Relaxed crystal structures

Ba2LaGaTe5 (Cmc21), relaxed in r2SCAN+rVV10:
{"group": "Cmc2_1", "cell": {"a": 4.549, "b": 20.346, "c": 14.269}, "sites": [["Ba", "4a", 0, 0.1207, 0], ["Ba", "4a", 0, 0.1218, 0.3529], ["La", "4a", 0, 0.1998, 0.6594], ["Ga", "4a", 0, 0.4419, 0.2669], ["Te", "4a", 0, 0.0352, 0.6629], ["Te", "4a", 0, 0.2993, 0.0061], ["Te", "4a", 0, 0.3155, 0.322], ["Te", "4a", 0, 0.3529, 0.676], ["Te", "4a", 0, 0.4979, 0.9258]]}

RbBaGaThTe5 (Cmc21), relaxed in r2SCAN+rVV10:
{"group": "Cmc2_1", "cell": {"a": 4.504, "b": 20.383, "c": 14.768}, "sites": [["Rb", "4a", 0, 0.1182, 0], ["Ba", "4a", 0, 0.1261, 0.3545], ["Th", "4a", 0, 0.2014, 0.6618], ["Ga", "4a", 0, 0.4438, 0.2679], ["Te", "4a", 0, 0.041, 0.6626], ["Te", "4a", 0, 0.3035, 0.0167], ["Te", "4a", 0, 0.3135, 0.3124], ["Te", "4a", 0, 0.3471, 0.6838], ["Te", "4a", 0, 0.4935, 0.9164]]}

Ba2ScGaTe5 (Cmc21), relaxed in r2SCAN+rVV10:
{"group": "Cmc2_1", "cell": {"a": 4.4, "b": 19.981, "c": 14.015}, "sites": [["Ba", "4a", 0, 0.1224, 0], ["Ba", "4a", 0, 0.1299, 0.3683], ["Sc", "4a", 0, 0.2064, 0.6649], ["Ga", "4a", 0, 0.439, 0.2589], ["Te", "4a", 0, 0.0497, 0.6491], ["Te", "4a", 0, 0.2957, 0.029], ["Te", "4a", 0, 0.31, 0.3125], ["Te", "4a", 0, 0.348, 0.6824], ["Te", "4a", 0, 0.4985, 0.9194]]}

Ba2CaGaTe4I (Cmc21), relaxed in r2SCAN:
{"group": "Cmc2_1", "cell": {"a": 4.553, "b": 20.467, "c": 14.324}, "sites": [["Ba", "4a", 0, 0.1155, 0], ["Ba", "4a", 0, 0.1234, 0.3426], ["Ca", "4a", 0, 0.1975, 0.6729], ["Ga", "4a", 0, 0.4411, 0.2679], ["Te", "4a", 0, 0.0388, 0.6633], ["I", "4a", 0, 0.2994, 0.0112], ["Te", "4a", 0, 0.3166, 0.3236], ["Te", "4a", 0, 0.3474, 0.6712], ["Te", "4a", 0, 0.4937, 0.9226]]}

Ba2ScAlTe5 (Cmc21), relaxed in r2SCAN+rVV10:
{"group": "Cmc2_1", "cell": {"a": 4.408, "b": 19.972, "c": 14.038}, "sites": [["Ba", "4a", 0, 0.1219, 0], ["Ba", "4a", 0, 0.1288, 0.3675], ["Sc", "4a", 0, 0.2064, 0.6627], ["Al", "4a", 0, 0.4367, 0.2574], ["Te", "4a", 0, 0.0496, 0.6494], ["Te", "4a", 0, 0.2952, 0.0272], ["Te", "4a", 0, 0.3093, 0.311], ["Te", "4a", 0, 0.3479, 0.6819], ["Te", "4a", 0, 0.4997, 0.9161]]}

Ba2MgHfTe5 (Cmc21), relaxed in r2SCAN:
{"group": "Cmc2_1", "cell": {"a": 4.477, "b": 20.128, "c": 14.237}, "sites": [["Ba", "4a", 0, 0.1093, 0], ["Ba", "4a", 0, 0.1277, 0.3746], ["Hf", "4a", 0, 0.2106, 0.663], ["Mg", "4a", 0, 0.4365, 0.2389], ["Te", "4a", 0, 0.0666, 0.6264], ["Te", "4a", 0, 0.2817, 0.0278], ["Te", "4a", 0, 0.301, 0.3038], ["Te", "4a", 0, 0.3513, 0.6819], ["Te", "4a", 0, 0.4991, 0.9054]]}

Ba2ScAlTe4Se (Cmc21), relaxed in r2SCAN+rVV10:
{"group": "Cmc2_1", "cell": {"a": 4.323, "b": 19.94, "c": 14.051}, "sites": [["Ba", "4a", 0, 0.1245, 0], ["Ba", "4a", 0, 0.1278, 0.3672], ["Sc", "4a", 0, 0.2037, 0.6666], ["Al", "4a", 0, 0.4335, 0.2579], ["Se", "4a", 0, 0.0597, 0.6657], ["Te", "4a", 0, 0.2987, 0.03], ["Te", "4a", 0, 0.3066, 0.3154], ["Te", "4a", 0, 0.3474, 0.682], ["Te", "4a", 0, 0.5011, 0.9158]]}

BaSrScAlTe5 (Cmc21), relaxed in r2SCAN:
{"group": "Cmc2_1", "cell": {"a": 4.36, "b": 19.946, "c": 13.997}, "sites": [["Ba", "4a", 0, 0.1175, 0], ["Sr", "4a", 0, 0.1316, 0.3633], ["Sc", "4a", 0, 0.2048, 0.6564], ["Al", "4a", 0, 0.4395, 0.2522], ["Te", "4a", 0, 0.0487, 0.6426], ["Te", "4a", 0, 0.2939, 0.0174], ["Te", "4a", 0, 0.3123, 0.3062], ["Te", "4a", 0, 0.3464, 0.6849], ["Te", "4a", 0, 0.4933, 0.9082]]}

Ba2ScAlTe3Se2 (Cmc21), relaxed in r2SCAN+rVV10:
{"group": "Cmc2_1", "cell": {"a": 4.263, "b": 19.601, "c": 13.667}, "sites": [["Ba", "4a", 0, 0.13, 0], ["Ba", "4a", 0, 0.1359, 0.3892], ["Sc", "4a", 0, 0.208, 0.6702], ["Al", "4a", 0, 0.4305, 0.2626], ["Te", "4a", 0, 0.0524, 0.6496], ["Se", "4a", 0, 0.2927, 0.0429], ["Se", "4a", 0, 0.3107, 0.3104], ["Te", "4a", 0, 0.3503, 0.693], ["Te", "4a", 0, 0.5019, 0.9222]]}

Ba2CdScTe4I (Cmc21), relaxed in r2SCAN:
{"group": "Cmc2_1", "cell": {"a": 4.524, "b": 20.087, "c": 14.315}, "sites": [["Ba", "4a", 0, 0.1162, 0], ["Ba", "4a", 0, 0.1303, 0.4036], ["Sc", "4a", 0, 0.1949, 0.6848], ["Cd", "4a", 0, 0.4418, 0.2605], ["Te", "4a", 0, 0.0546, 0.6456], ["Te", "4a", 0, 0.2866, 0.0526], ["Te", "4a", 0, 0.3023, 0.3279], ["I", "4a", 0, 0.3526, 0.6988], ["Te", "4a", 0, 0.4967, 0.9321]]}

Ba2ScAlTe2Se3 (Cmc21), relaxed in r2SCAN+rVV10:
{"group": "Cmc2_1", "cell": {"a": 4.185, "b": 19.702, "c": 13.527}, "sites": [["Ba", "4a", 0, 0.1321, 0], ["Ba", "4a", 0, 0.1334, 0.3927], ["Sc", "4a", 0, 0.2078, 0.6745], ["Al", "4a", 0, 0.4279, 0.261], ["Se", "4a", 0, 0.0643, 0.6625], ["Se", "4a", 0, 0.294, 0.0453], ["Se", "4a", 0, 0.3092, 0.3146], ["Te", "4a", 0, 0.3504, 0.6951], ["Te", "4a", 0, 0.5038, 0.9222]]}

BaLaMgScTe5 (Cmc21), relaxed in r2SCAN:
{"group": "Cmc2_1", "cell": {"a": 4.453, "b": 19.683, "c": 13.668}, "sites": [["Ba", "4a", 0, 0.1076, 0], ["La", "4a", 0, 0.1342, 0.3789], ["Sc", "4a", 0, 0.2048, 0.6667], ["Mg", "4a", 0, 0.4404, 0.2296], ["Te", "4a", 0, 0.0596, 0.6151], ["Te", "4a", 0, 0.2843, 0.0192], ["Te", "4a", 0, 0.3072, 0.3139], ["Te", "4a", 0, 0.351, 0.6961], ["Te", "4a", 0, 0.4881, 0.8991]]}

BaCaY2Te5 (Cmcm), relaxed in r2SCAN+rVV10:
{"group": "Cmcm", "cell": {"a": 4.468, "b": 14.803, "c": 18.904}, "sites": [["Ba", "4c", 0, 0.4751, 0.25], ["Ca", "4a", 0, 0, 0], ["Y", "8f", 0, 0.2732, 0.6034], ["Te", "4c", 0, 0.8017, 0.25], ["Te", "8f", 0, 0.0965, 0.1427], ["Te", "8f", 0, 0.3595, 0.0519]]}
